Relaxed surfaces of Y4Pt9Al27 (C2/m)

Miller indices refer to the conventional cell with roughly a = 7.5 Å, b = 12.9 Å, c = 14.3 Å, beta = 90.1°. A slab's termination, or an adsorbate's site, needn't be the most stable one. Unless it was free, the lattice is the bulk crystal's, which may come from another functional.

A (001) slab with CO added as an adsorbate (54 Al, 1 C, 1 O, 18 Pt and 8 Y atoms), relaxed in r2SCAN with the first 59 atoms held:
82
Lattice="7.4958 0 0 0 12.9615 0 0 0 29.5479" pbc="T T F"
Al 1.037 0 6.578
Al 3.282 1.295 6.597
Al 3.282 11.667 6.597
Al 1.158 2.308 7.892
Al 1.158 10.654 7.892
Al 5.092 0 8.067
Al 5.028 4.382 8.065
Al 5.028 8.58 8.065
Al 1.249 6.481 8.25
Pt 3.753 2.263 8.848
Pt 3.753 10.698 8.848
Pt 7.487 0 8.85
Pt 7.465 4.289 8.895
Pt 3.798 6.481 8.889
Pt 7.465 8.672 8.895
Al 2.51 0 9.07
Al 6.269 6.481 9.231
Al 6.231 2.17 9.312
Al 2.486 4.361 9.264
Al 2.486 8.6 9.264
Al 6.231 10.792 9.312
Al 6.497 0 11.13
Al 4.192 1.324 11.129
Y 1.267 2.115 11.068
Y 1.267 10.846 11.068
Al 4.192 11.638 11.129
Y 4.994 4.346 11.151
Al 0.463 5.149 11.172
Al 2.773 6.481 11.158
Al 0.463 7.813 11.172
Y 4.994 8.616 11.151
Al 6.25 2.157 12.787
Al 2.487 4.322 12.818
Al 2.487 8.639 12.818
Al 6.25 10.805 12.787
Al 6.248 6.481 12.936
Al 2.515 0 12.963
Pt 0.006 0 13.484
Pt 3.756 2.226 13.505
Pt 7.492 4.254 13.543
Pt 7.492 8.707 13.543
Pt 3.756 10.735 13.505
Pt 3.746 6.481 13.564
Al 5 0 14.112
Al 1.238 6.481 14.085
Al 1.265 2.159 14.23
Al 1.265 10.803 14.23
Al 4.999 4.324 14.261
Al 4.999 8.637 14.261
Al 0.979 0 15.89
Al 3.29 1.332 15.876
Y 6.254 2.135 15.897
Al 7.056 5.157 15.919
Al 4.752 6.481 15.918
Al 7.056 7.804 15.919
Y 6.254 10.827 15.897
Al 3.29 11.63 15.876
Y 2.486 4.366 15.98
Y 2.486 8.596 15.98
Al 5.028 8.648 17.746
Al 4.983 0.001 17.838
Al 1.26 2.135 17.831
Al 5.005 4.322 17.774
Al 1.263 10.838 17.797
Al 1.245 6.45 17.91
Pt 3.788 2.189 18.131
Pt 7.449 12.958 18.15
Pt 7.494 4.245 18.234
Pt 3.748 6.497 18.208
Pt 0.028 8.708 18.228
Pt 3.787 10.768 18.15
Al 2.506 0.004 18.8
Al 6.227 2.116 18.994
Al 6.141 6.485 18.998
Al 6.232 10.847 18.986
Al 2.567 8.795 19.131
Al 2.575 4.175 19.191
Al 0.469 7.726 20.489
Al 0.29 5.042 20.602
Al 2.911 6.627 20.559
C 2.139 4.785 21.082
O 3.031 5.399 21.88

A (001) slab with CO added as an adsorbate (54 Al, 1 C, 1 O, 18 Pt and 8 Y atoms), relaxed in r2SCAN with the first 59 atoms held:
82
Lattice="7.4958 0 0 0 12.9615 0 0 0 29.5479" pbc="T T F"
Al 1.037 0 6.578
Al 3.282 1.295 6.597
Al 3.282 11.667 6.597
Al 1.158 2.308 7.892
Al 1.158 10.654 7.892
Al 5.092 0 8.067
Al 5.028 4.382 8.065
Al 5.028 8.58 8.065
Al 1.249 6.481 8.25
Pt 3.753 2.263 8.848
Pt 3.753 10.698 8.848
Pt 7.487 0 8.85
Pt 7.465 4.289 8.895
Pt 3.798 6.481 8.889
Pt 7.465 8.672 8.895
Al 2.51 0 9.07
Al 6.269 6.481 9.231
Al 6.231 2.17 9.312
Al 2.486 4.361 9.264
Al 2.486 8.6 9.264
Al 6.231 10.792 9.312
Al 6.497 0 11.13
Al 4.192 1.324 11.129
Y 1.267 2.115 11.068
Y 1.267 10.846 11.068
Al 4.192 11.638 11.129
Y 4.994 4.346 11.151
Al 0.463 5.149 11.172
Al 2.773 6.481 11.158
Al 0.463 7.813 11.172
Y 4.994 8.616 11.151
Al 6.25 2.157 12.787
Al 2.487 4.322 12.818
Al 2.487 8.639 12.818
Al 6.25 10.805 12.787
Al 6.248 6.481 12.936
Al 2.515 0 12.963
Pt 0.006 0 13.484
Pt 3.756 2.226 13.505
Pt 7.492 4.254 13.543
Pt 7.492 8.707 13.543
Pt 3.756 10.735 13.505
Pt 3.746 6.481 13.564
Al 5 0 14.112
Al 1.238 6.481 14.085
Al 1.265 2.159 14.23
Al 1.265 10.803 14.23
Al 4.999 4.324 14.261
Al 4.999 8.637 14.261
Al 0.979 0 15.89
Al 3.29 1.332 15.876
Y 6.254 2.135 15.897
Al 7.056 5.157 15.919
Al 4.752 6.481 15.918
Al 7.056 7.804 15.919
Y 6.254 10.827 15.897
Al 3.29 11.63 15.876
Y 2.486 4.366 15.98
Y 2.486 8.596 15.98
Al 5.02 4.311 17.749
Al 4.985 0 17.811
Al 1.272 2.118 17.776
Al 5.02 8.65 17.75
Al 1.272 10.844 17.775
Al 1.231 6.481 17.893
Pt 3.791 2.19 18.148
Pt 3.791 10.772 18.147
Pt 7.454 0 18.158
Pt 0.01 4.224 18.194
Pt 3.75 6.481 18.213
Pt 0.011 8.737 18.195
Al 2.508 0 18.786
Al 6.226 2.097 18.976
Al 6.168 6.48 18.968
Al 6.226 10.865 18.976
Al 2.581 4.165 19.131
Al 2.58 8.799 19.131
Al 0.452 5.174 20.463
Al 2.744 6.484 20.464
Al 0.45 7.788 20.464
C 3.548 6.438 22.265
O 3.922 6.401 23.341

A (001) slab (54 Al, 18 Pt and 8 Y atoms), relaxed in HSE06+D4 with the first 59 atoms held:
80
Lattice="7.4958 0 0 0 12.9615 0 0 0 29.5479" pbc="T T F"
Al 1.037 0 6.578
Al 3.282 1.295 6.597
Al 3.282 11.667 6.597
Al 1.158 2.308 7.892
Al 1.158 10.654 7.892
Al 5.092 0 8.067
Al 5.028 4.382 8.065
Al 5.028 8.58 8.065
Al 1.249 6.481 8.25
Pt 3.753 2.263 8.848
Pt 3.753 10.698 8.848
Pt 7.487 0 8.85
Pt 7.465 4.289 8.895
Pt 3.798 6.481 8.889
Pt 7.465 8.672 8.895
Al 2.51 0 9.07
Al 6.269 6.481 9.231
Al 6.231 2.17 9.312
Al 2.486 4.361 9.264
Al 2.486 8.6 9.264
Al 6.231 10.792 9.312
Al 6.497 0 11.13
Al 4.192 1.324 11.129
Y 1.267 2.115 11.068
Y 1.267 10.846 11.068
Al 4.192 11.638 11.129
Y 4.994 4.346 11.151
Al 0.463 5.149 11.172
Al 2.773 6.481 11.158
Al 0.463 7.813 11.172
Y 4.994 8.616 11.151
Al 6.25 2.157 12.787
Al 2.487 4.322 12.818
Al 2.487 8.639 12.818
Al 6.25 10.805 12.787
Al 6.248 6.481 12.936
Al 2.515 0 12.963
Pt 0.006 0 13.484
Pt 3.756 2.226 13.505
Pt 7.492 4.254 13.543
Pt 7.492 8.707 13.543
Pt 3.756 10.735 13.505
Pt 3.746 6.481 13.564
Al 5 0 14.112
Al 1.238 6.481 14.085
Al 1.265 2.159 14.23
Al 1.265 10.803 14.23
Al 4.999 4.324 14.261
Al 4.999 8.637 14.261
Al 0.979 0 15.89
Al 3.29 1.332 15.876
Y 6.254 2.135 15.897
Al 7.056 5.157 15.919
Al 4.752 6.481 15.918
Al 7.056 7.804 15.919
Y 6.254 10.827 15.897
Al 3.29 11.63 15.876
Y 2.486 4.366 15.98
Y 2.486 8.596 15.98
Al 5.009 4.306 17.697
Al 5.009 8.656 17.697
Al 4.985 0 17.786
Al 1.264 2.125 17.754
Al 1.264 10.837 17.754
Al 1.236 6.481 17.864
Pt 7.45 0 18.123
Pt 3.786 2.194 18.118
Pt 3.786 10.767 18.118
Pt 7.493 4.221 18.162
Pt 3.743 6.481 18.15
Pt 7.493 8.74 18.162
Al 2.507 0 18.744
Al 6.225 2.097 18.947
Al 6.145 6.481 18.909
Al 6.225 10.864 18.947
Al 2.601 4.162 19.129
Al 2.601 8.8 19.129
Al 0.458 5.184 20.387
Al 2.717 6.481 20.395
Al 0.458 7.777 20.387

A (001) slab with CO added as an adsorbate (54 Al, 1 C, 1 O, 18 Pt and 8 Y atoms), relaxed in HSE06+D4 with the first 59 atoms held:
82
Lattice="7.4958 0 0 0 12.9615 0 0 0 29.5479" pbc="T T F"
Al 1.037 0 6.578
Al 3.282 1.295 6.597
Al 3.282 11.667 6.597
Al 1.158 2.308 7.892
Al 1.158 10.654 7.892
Al 5.092 0 8.067
Al 5.028 4.382 8.065
Al 5.028 8.58 8.065
Al 1.249 6.481 8.25
Pt 3.753 2.263 8.848
Pt 3.753 10.698 8.848
Pt 7.487 0 8.85
Pt 7.465 4.289 8.895
Pt 3.798 6.481 8.889
Pt 7.465 8.672 8.895
Al 2.51 0 9.07
Al 6.269 6.481 9.231
Al 6.231 2.17 9.312
Al 2.486 4.361 9.264
Al 2.486 8.6 9.264
Al 6.231 10.792 9.312
Al 6.497 0 11.13
Al 4.192 1.324 11.129
Y 1.267 2.115 11.068
Y 1.267 10.846 11.068
Al 4.192 11.638 11.129
Y 4.994 4.346 11.151
Al 0.463 5.149 11.172
Al 2.773 6.481 11.158
Al 0.463 7.813 11.172
Y 4.994 8.616 11.151
Al 6.25 2.157 12.787
Al 2.487 4.322 12.818
Al 2.487 8.639 12.818
Al 6.25 10.805 12.787
Al 6.248 6.481 12.936
Al 2.515 0 12.963
Pt 0.006 0 13.484
Pt 3.756 2.226 13.505
Pt 7.492 4.254 13.543
Pt 7.492 8.707 13.543
Pt 3.756 10.735 13.505
Pt 3.746 6.481 13.564
Al 5 0 14.112
Al 1.238 6.481 14.085
Al 1.265 2.159 14.23
Al 1.265 10.803 14.23
Al 4.999 4.324 14.261
Al 4.999 8.637 14.261
Al 0.979 0 15.89
Al 3.29 1.332 15.876
Y 6.254 2.135 15.897
Al 7.056 5.157 15.919
Al 4.752 6.481 15.918
Al 7.056 7.804 15.919
Y 6.254 10.827 15.897
Al 3.29 11.63 15.876
Y 2.486 4.366 15.98
Y 2.486 8.596 15.98
Al 5.001 4.319 17.734
Al 5.025 8.659 17.712
Al 4.986 0.006 17.808
Al 1.257 2.144 17.797
Al 1.251 6.453 17.849
Al 1.26 10.838 17.772
Pt 7.447 -0.001 18.115
Pt 3.786 2.196 18.099
Pt 3.788 10.767 18.117
Pt 7.494 4.248 18.188
Pt 3.745 6.5 18.164
Pt 0.032 8.706 18.187
Al 2.506 0.006 18.754
Al 6.14 6.486 18.935
Al 6.226 2.116 18.961
Al 6.236 10.846 18.956
Al 2.571 8.801 19.102
Al 2.575 4.18 19.158
Al 0.474 7.707 20.431
Al 0.275 5.033 20.543
Al 2.945 6.638 20.512
C 2.116 4.812 21.029
O 3.001 5.414 21.829
